Relaxed crystal structures

AlPO4 (P21/c), relaxed in r2SCAN:
{"group": "P2_1/n", "cell": {"a": 7.221, "b": 7.62, "c": 4.721, "beta": 105.37}, "sites": [["Al", "4e", 0.171, 0.4576, 0.7634], ["P", "4e", 0.5625, 0.2997, 0.7266], ["O", "4e", 0.0154, 0.3688, 0.3919], ["O", "4e", 0.3816, 0.4104, 0.6513], ["O", "4e", 0.2741, 0.598, 1.0751], ["O", "4e", 0.1175, 0.2709, 0.958]]}

AlPO4 (C2/m), relaxed in r2SCAN:
{"group": "C2/m", "cell": {"a": 9.155, "b": 8.396, "c": 6.243, "beta": 104.18}, "sites": [["Al", "4g", 0, 0.695, 0], ["Al", "4i", 0.2867, 0, 0.621], ["P", "4h", 0, 0.76, 0.5], ["P", "4i", 0.2215, 0, 0.096], ["O", "8j", 0.5439, 0.1563, 0.3132], ["O", "4i", 0.3544, 0, 0.9621], ["O", "8j", 0.6408, 0.3502, 0.6059], ["O", "4i", 0.2937, 0, 0.3391], ["O", "8j", 0.6396, 0.3469, 0.0283]]}

AlPO4 (R3c), relaxed in r2SCAN:
{"group": "R3c", "cell": {"a": 14.738, "c": 6.949}, "sites": [["Al", "18b", 0.0401, 0.2251, 0], ["P", "18b", 0.1494, 0.4437, 0.2413], ["O", "18b", 0.0001, 0.2384, 0.7695], ["O", "18b", 0.054, 0.1903, 0.4653], ["O", "18b", 0.0963, 0.3416, 0.1284], ["O", "18b", 0.1911, 0.0693, 0.1089]]}

AlPO4 (Pnma), relaxed in r2SCAN:
{"group": "Pnma", "cell": {"a": 8.397, "b": 6.148, "c": 4.597}, "sites": [["Al", "4a", 0, 0, 0], ["P", "4c", 0.1769, 0.25, 0.4662], ["O", "4c", 0.1173, 0.25, 0.7864], ["O", "4c", 0.3636, 0.25, 0.4288], ["O", "8d", 0.1197, 0.0461, 0.3155]]}
